Relaxed structures: P63/mmc Mg(0001) on P4/nmm SrHCl(001)

15 cells of Mg(0001) on 8 of SrHCl(001), with [25-70] along [110]; the film is strained by +4.0% and +0.1% in the plane and −1.0% along its normal. The learned potential PET-MAD placed the film on the substrate, for up to three pairs of terminations. DFT then relaxed up to 6 Å on each side of the interface, with the rest of the substrate held and the rest of the film rigid, and the same atoms of each slab alone.

The interface (Cl48H48Mg75Sr48), relaxed in r2SCAN+rVV10:
219
Lattice="8.1691 8.1691 0 -8.1691 8.1691 0 0 0 46.08" pbc="T T F"
Cl -2.04 4.09 6.781
Cl 2.045 4.09 6.781
Cl -6.124 8.174 6.781
Cl -2.04 8.174 6.781
Cl 2.045 8.174 6.781
Cl 6.129 8.174 6.781
Cl -2.04 12.259 6.781
Cl 2.045 12.259 6.781
Sr 0.003 2.046 7.894
Sr -4.081 6.13 7.894
Sr 0.003 6.13 7.894
Sr 4.088 6.13 7.894
Sr -4.081 10.215 7.894
Sr 0.003 10.215 7.894
Sr 4.088 10.215 7.894
Sr 0.003 14.299 7.894
H 0.001 0.001 9.299
H -2.044 2.044 9.297
H 2.04 2.044 9.297
H -4.084 4.086 9.299
H 0.001 4.086 9.299
H 4.085 4.086 9.299
H -6.129 6.129 9.297
H -2.044 6.129 9.297
H 2.04 6.129 9.297
H 6.125 6.129 9.297
H -4.084 8.17 9.299
H 0.001 8.17 9.299
H 4.085 8.17 9.299
H -2.044 10.213 9.297
H 2.04 10.213 9.297
H 0.001 12.255 9.299
Sr -2.043 4.087 10.693
Sr 2.041 4.087 10.693
Sr -6.128 8.171 10.693
Sr -2.043 8.171 10.693
Sr 2.041 8.171 10.693
Sr 6.126 8.171 10.693
Sr -2.043 12.256 10.693
Sr 2.041 12.256 10.693
Cl 0 2.042 11.745
Cl -4.085 6.127 11.745
Cl 0 6.127 11.745
Cl 4.085 6.127 11.745
Cl -4.085 10.211 11.745
Cl 0 10.211 11.745
Cl 4.085 10.211 11.745
Cl 0 14.296 11.745
Cl -2.042 4.085 13.802
Cl 2.042 4.085 13.802
Cl -6.127 8.169 13.802
Cl -2.042 8.169 13.802
Cl 2.042 8.169 13.802
Cl 6.127 8.169 13.802
Cl -2.042 12.254 13.802
Cl 2.042 12.254 13.802
Sr 0 2.042 14.836
Sr -4.085 6.127 14.836
Sr 0 6.127 14.836
Sr 4.085 6.127 14.836
Sr -4.085 10.211 14.836
Sr 0 10.211 14.836
Sr 4.085 10.211 14.836
Sr 0 14.296 14.836
H 0 0 16.244
H -2.042 2.042 16.244
H 2.042 2.042 16.244
H -4.085 4.085 16.244
H 0 4.085 16.244
H 4.085 4.085 16.244
H -6.127 6.127 16.244
H -2.042 6.127 16.244
H 2.042 6.127 16.244
H 6.127 6.127 16.244
H -4.085 8.169 16.244
H 0 8.169 16.244
H 4.085 8.169 16.244
H -2.042 10.211 16.244
H 2.042 10.211 16.244
H 0 12.254 16.244
Sr -2.042 4.085 17.653
Sr 2.042 4.085 17.653
Sr -6.127 8.169 17.653
Sr -2.042 8.169 17.653
Sr 2.042 8.169 17.653
Sr 6.127 8.169 17.653
Sr -2.042 12.254 17.653
Sr 2.042 12.254 17.653
Cl 0 2.042 18.687
Cl -4.085 6.127 18.687
Cl 0 6.127 18.687
Cl 4.085 6.127 18.687
Cl -4.085 10.211 18.687
Cl 0 10.211 18.687
Cl 4.085 10.211 18.687
Cl 0 14.296 18.687
Cl -2.042 4.085 20.744
Cl 2.042 4.085 20.744
Cl -6.127 8.169 20.744
Cl -2.042 8.169 20.744
Cl 2.042 8.169 20.744
Cl 6.127 8.169 20.744
Cl -2.042 12.254 20.744
Cl 2.042 12.254 20.744
Sr -0.001 2.041 21.784
Sr -4.081 6.119 21.78
Sr -0.001 6.127 21.785
Sr 4.086 6.132 21.782
Sr -4.084 10.21 21.785
Sr 0.003 10.209 21.79
Sr 4.085 10.213 21.773
Sr 0.002 14.297 21.782
H 2.039 2.038 23.165
H -0.002 4.081 23.172
H 4.086 4.092 23.176
H -6.119 6.12 23.179
H -2.051 6.12 23.187
H 2.044 6.13 23.173
H 6.121 6.131 23.176
H -4.082 8.151 23.18
H 0.003 8.161 23.173
H 4.087 8.184 23.187
H 8.166 8.168 23.172
H -2.048 10.212 23.168
H 2.052 10.21 23.193
H 6.111 10.21 23.196
H 4.086 12.24 23.198
H 0.002 12.254 23.173
Sr -2.032 4.08 24.598
Sr 2.044 4.084 24.575
Sr -6.126 8.168 24.576
Sr -2.039 8.169 24.583
Sr 2.041 8.163 24.589
Sr 6.134 8.164 24.586
Sr -2.039 12.252 24.576
Sr 2.037 12.254 24.59
Cl 0.015 2.037 25.613
Cl 0.009 6.116 25.601
Cl 4.088 6.149 25.634
Cl -4.08 10.203 25.579
Cl -0.013 10.21 25.596
Cl 0.001 14.298 25.601
Cl -4.085 6.084 25.665
Cl 4.081 10.206 25.726
Mg 4.055 10.265 28.747
Mg -4.12 5.383 28.85
Mg 4.051 6.988 28.897
Mg 1.317 2.104 28.979
Mg -1.427 3.748 29.037
Mg 1.326 5.347 29.012
Mg -6.842 7.024 29.018
Mg -1.401 7.03 29.024
Mg -4.123 8.644 28.994
Mg 1.341 8.62 29.029
Mg 6.748 8.614 29.034
Mg -1.384 10.269 28.984
Mg -4.126 11.898 29.001
Mg 1.343 11.914 29.028
Mg -1.396 13.507 29.015
Mg 3.235 8.65 31.539
Mg 3.239 11.896 31.529
Mg 0.478 3.735 31.583
Mg -2.244 5.383 31.58
Mg 3.213 5.383 31.567
Mg -4.951 6.985 31.558
Mg 0.489 7.005 31.581
Mg 5.927 6.986 31.585
Mg -7.689 8.638 31.584
Mg -2.241 8.649 31.598
Mg -4.968 10.27 31.576
Mg 0.494 10.272 31.573
Mg 5.928 10.266 31.571
Mg -2.241 11.893 31.598
Mg 0.49 13.535 31.581
Mg 1.324 2.098 34.14
Mg -1.399 3.731 34.14
Mg -4.122 5.365 34.14
Mg 1.324 5.365 34.14
Mg -6.845 6.999 34.14
Mg -1.399 6.999 34.14
Mg 4.047 6.999 34.14
Mg -4.122 8.633 34.14
Mg 1.324 8.633 34.14
Mg 6.77 8.633 34.14
Mg -1.399 10.267 34.14
Mg 4.047 10.267 34.14
Mg -4.122 11.9 34.14
Mg 1.324 11.9 34.14
Mg -1.399 13.534 34.14
Mg 0.469 3.731 36.711
Mg -2.254 5.365 36.711
Mg 3.192 5.365 36.711
Mg -4.977 6.999 36.711
Mg 0.469 6.999 36.711
Mg 5.915 6.999 36.711
Mg -7.7 8.632 36.711
Mg -2.254 8.632 36.711
Mg 3.192 8.632 36.711
Mg -4.977 10.266 36.711
Mg 0.469 10.266 36.711
Mg 5.915 10.266 36.711
Mg -2.254 11.9 36.711
Mg 3.192 11.9 36.711
Mg 0.469 13.534 36.711
Mg 1.326 2.096 39.299
Mg -1.397 3.73 39.299
Mg -4.12 5.364 39.299
Mg 1.326 5.364 39.299
Mg -6.843 6.998 39.299
Mg -1.397 6.998 39.299
Mg 4.049 6.998 39.299
Mg -4.12 8.632 39.299
Mg 1.326 8.632 39.299
Mg 6.772 8.632 39.299
Mg -1.397 10.265 39.299
Mg 4.049 10.265 39.299
Mg -4.12 11.899 39.299
Mg 1.326 11.899 39.299
Mg -1.397 13.533 39.299

The strained slab of P63/mmc Mg(0001) alone (Mg75), relaxed in r2SCAN+rVV10:
75
Lattice="8.1691 8.1691 0 -8.1691 8.1691 0 0 0 24" pbc="T T F"
Mg 1.327 2.097 6.844
Mg -1.395 3.731 6.845
Mg -4.117 5.364 6.843
Mg 1.328 5.365 6.844
Mg -6.841 6.998 6.844
Mg -1.395 6.999 6.844
Mg 4.052 6.998 6.843
Mg -4.118 8.633 6.843
Mg 1.328 8.631 6.844
Mg 6.774 8.632 6.844
Mg -1.395 10.266 6.843
Mg 4.052 10.266 6.843
Mg -4.118 11.899 6.843
Mg 1.328 11.9 6.843
Mg -1.395 13.533 6.844
Mg 0.487 3.734 9.431
Mg -2.236 5.368 9.431
Mg 3.21 5.369 9.431
Mg -4.958 7 9.43
Mg 0.487 7.002 9.432
Mg 5.934 7 9.431
Mg -7.681 8.634 9.431
Mg -2.236 8.636 9.432
Mg 3.211 8.635 9.43
Mg -4.96 10.269 9.431
Mg 0.488 10.269 9.431
Mg 5.934 10.268 9.431
Mg -2.237 11.902 9.431
Mg 3.212 11.902 9.43
Mg 0.488 13.536 9.431
Mg 1.324 2.098 11.998
Mg -1.399 3.731 11.998
Mg -4.122 5.365 11.998
Mg 1.324 5.365 11.998
Mg -6.845 6.999 11.998
Mg -1.399 6.999 11.998
Mg 4.047 6.999 11.998
Mg -4.122 8.633 11.998
Mg 1.324 8.633 11.998
Mg 6.77 8.633 11.998
Mg -1.399 10.267 11.998
Mg 4.047 10.267 11.998
Mg -4.122 11.9 11.998
Mg 1.324 11.9 11.998
Mg -1.399 13.534 11.998
Mg 0.469 3.731 14.568
Mg -2.254 5.365 14.568
Mg 3.192 5.365 14.568
Mg -4.977 6.999 14.568
Mg 0.469 6.999 14.568
Mg 5.915 6.999 14.568
Mg -7.7 8.632 14.568
Mg -2.254 8.632 14.568
Mg 3.192 8.632 14.568
Mg -4.977 10.266 14.568
Mg 0.469 10.266 14.568
Mg 5.915 10.266 14.568
Mg -2.254 11.9 14.568
Mg 3.192 11.9 14.568
Mg 0.469 13.534 14.568
Mg 1.326 2.096 17.157
Mg -1.397 3.73 17.157
Mg -4.12 5.364 17.157
Mg 1.326 5.364 17.157
Mg -6.843 6.998 17.157
Mg -1.397 6.998 17.157
Mg 4.049 6.998 17.157
Mg -4.12 8.632 17.157
Mg 1.326 8.632 17.157
Mg 6.772 8.632 17.157
Mg -1.397 10.265 17.157
Mg 4.049 10.265 17.157
Mg -4.12 11.899 17.157
Mg 1.326 11.899 17.157
Mg -1.397 13.533 17.157
